Relaxed crystal structures

Sr2CoWO6 (P21/c), relaxed in r2SCANh:
{"group": "P2_1/n", "cell": {"a": 5.595, "b": 5.594, "c": 7.893, "beta": 90.08}, "sites": [["Sr", "4e", 0.9968, 0.0211, 0.2498], ["Co", "2c", 0, 0.5, 0], ["W", "2b", 0.5, 0, 0], ["O", "4e", 0.0521, 0.492, 0.2605], ["O", "4e", 0.7139, 0.264, 0.0281], ["O", "4e", 0.2372, 0.2162, 0.974]]}

CoU2O6 (P321), relaxed in r2SCAN+U:
{"group": "P321", "cell": {"a": 9.166, "c": 4.982}, "sites": [["Co", "1a", 0, 0, 0], ["Co", "2d", "1/3", "2/3", 0.5054], ["U", "3e", 0.3537, 0, 0], ["U", "3f", 0.6879, 0, 0.5], ["O", "6g", 0.1229, 0.8992, 0.776], ["O", "6g", 0.4328, 0.5435, 0.7357], ["O", "6g", 0.226, 0.782, 0.2742]]}

La3Co2Sb3O14 (R-3m), relaxed in r2SCAN+U:
{"group": "R-3m", "cell": {"a": 7.525, "c": 17.683}, "sites": [["Co", "3a", 0, 0, 0], ["Co", "3b", 0, 0, 0.5], ["La", "9e", 0.5, 0, 0], ["Sb", "9d", 0.5, 0, 0.5], ["O", "6c", 0, 0, 0.3898], ["O", "18h", 0.5355, 0.4645, 0.1461], ["O", "18h", 0.1436, 0.8564, 0.942]]}

Pr4CoIr3O14 (R-3m), relaxed in r2SCAN+U:
{"group": "R-3m", "cell": {"a": 7.426, "c": 17.992}, "sites": [["Co", "3a", 0, 0, 0], ["Pr", "3b", 0, 0, 0.5], ["Pr", "9e", 0.5, 0, 0], ["Ir", "9d", 0.5, 0, 0.5], ["O", "6c", 0, 0, 0.3743], ["O", "18h", 0.5282, 0.4718, 0.1442], ["O", "18h", 0.1415, 0.8585, 0.9405]]}

Pr4CoIr3O14 (R-3m), no spin, relaxed in r2SCAN+U:
{"group": "R-3m", "cell": {"a": 7.331, "c": 17.986}, "sites": [["Co", "3a", 0, 0, 0], ["Pr", "3b", 0, 0, 0.5], ["Pr", "9e", 0.5, 0, 0], ["Ir", "9d", 0.5, 0, 0.5], ["O", "6c", 0, 0, 0.3757], ["O", "18h", 0.5309, 0.4691, 0.1418], ["O", "18h", 0.1347, 0.8653, 0.9433]]}

CoU6O14 (R3), relaxed in r2SCAN+U:
{"group": "R3", "cell": {"a": 10.098, "c": 9.228}, "sites": [["Co", "3a", 0, 0, 0], ["U", "9b", 0.1462, 0.4296, -0.0065], ["U", "9b", 0.8547, 0.5699, 0.0031], ["O", "3a", 0, 0, 0.2305], ["O", "3a", 0, 0, 0.7588], ["O", "9b", 0.0471, 0.8018, 0.9257], ["O", "9b", 0.9469, 0.203, 0.0838], ["O", "9b", 0.1534, 0.4307, 0.2438], ["O", "9b", 0.8454, 0.569, 0.7459]]}

CeCoPa2O8 (I4/mmm), relaxed in r2SCAN+U:
{"group": "I4/mmm", "cell": {"a": 5.318, "c": 10.662}, "sites": [["Co", "2a", 0, 0, 0], ["Ce", "2b", 0, 0, 0.5], ["Pa", "4d", 0, 0.5, 0.25], ["O", "16m", 0.2487, 0.2487, 0.1286]]}

CeCoPa2O8 (P42/nnm), relaxed in r2SCAN+U:
{"group": "P4_2/nnm", "origin": 2, "cell": {"a": 5.33, "c": 10.679}, "sites": [["Ce", "2a", 0.25, 0.75, 0.25], ["Co", "2b", 0.75, 0.25, 0.25], ["Pa", "4d", 0.25, 0.25, 0], ["O", "8m", 0.0231, 0.9769, 0.1165], ["O", "8m", 0.0246, 0.9754, 0.6239]]}

Tm2CoPa4O14 (C2/m), relaxed in r2SCAN+U:
{"group": "C2/m", "cell": {"a": 11.845, "b": 5.291, "c": 8.409, "beta": 97.82}, "sites": [["Tm", "4i", 0.1421, 0, 0.4262], ["Co", "2a", 0, 0, 0], ["Pa", "4i", 0.2882, 0, 0.8542], ["Pa", "4i", 0.4299, 0, 0.2859], ["O", "4h", 0, 0.2559, 0.5], ["O", "8j", 0.0705, 0.2556, 0.213], ["O", "8j", 0.1454, 0.2528, 0.9279], ["O", "8j", 0.2135, 0.2495, 0.6463]]}

Er2CoPa4O14 (C2/m), relaxed in r2SCAN+U:
{"group": "C2/m", "cell": {"a": 11.863, "b": 5.301, "c": 8.422, "beta": 97.86}, "sites": [["Er", "4i", 0.142, 0, 0.426], ["Co", "2a", 0, 0, 0], ["Pa", "4i", 0.2883, 0, 0.8547], ["Pa", "4i", 0.4299, 0, 0.2855], ["O", "4h", 0, 0.2574, 0.5], ["O", "8j", 0.0701, 0.2564, 0.2122], ["O", "8j", 0.1456, 0.2528, 0.9282], ["O", "8j", 0.2134, 0.2494, 0.6474]]}

Ho2CoPa4O14 (C2/m), relaxed in r2SCAN+U:
{"group": "C2/m", "cell": {"a": 11.88, "b": 5.311, "c": 8.432, "beta": 97.92}, "sites": [["Ho", "4i", 0.1419, 0, 0.4257], ["Co", "2a", 0, 0, 0], ["Pa", "4i", 0.2883, 0, 0.8552], ["Pa", "4i", 0.4299, 0, 0.285], ["O", "4h", 0, 0.2585, 0.5], ["O", "8j", 0.0697, 0.257, 0.2114], ["O", "8j", 0.1457, 0.253, 0.9284], ["O", "8j", 0.2133, 0.2493, 0.6484]]}

Ho2CoPa4O14 (C2), relaxed in r2SCAN+U:
{"group": "C2", "cell": {"a": 11.88, "b": 5.331, "c": 8.425, "beta": 98.24}, "sites": [["Co", "2a", 0, 0, 0], ["Pa", "4c", 0.2132, 0.5069, 0.1359], ["Ho", "4c", 0.931, 0.5052, 0.2809], ["Pa", "4c", 0.1394, 0.0052, 0.4215], ["O", "4c", 0.0733, 0.2424, 0.2093], ["O", "4c", 0.0784, 0.7445, 0.2216], ["O", "4c", 0.8592, 0.7667, 0.0693], ["O", "4c", 0.8479, 0.2664, 0.0725], ["O", "4c", 0.7852, 0.252, 0.3629], ["O", "4c", 0.7831, 0.7582, 0.3569], ["O", "2b", 0, 0.2492, 0.5], ["O", "2b", 0, 0.7666, 0.5]]}

Ho2CoPa4O14 (P42/mnm), relaxed in r2SCAN+U:
{"group": "P4_2/mnm", "cell": {"a": 5.05, "c": 24.294}, "sites": [["Co", "2a", 0, 0, 0], ["Pa", "4e", 0, 0, 0.141], ["Ho", "4e", 0, 0, 0.2832], ["Pa", "4e", 0, 0, 0.4296], ["O", "4f", 0.3104, 0.3104, 0], ["O", "8j", 0.3091, 0.3091, 0.1405], ["O", "8j", 0.3124, 0.3124, 0.2903], ["O", "8j", 0.3069, 0.3069, 0.4299]]}
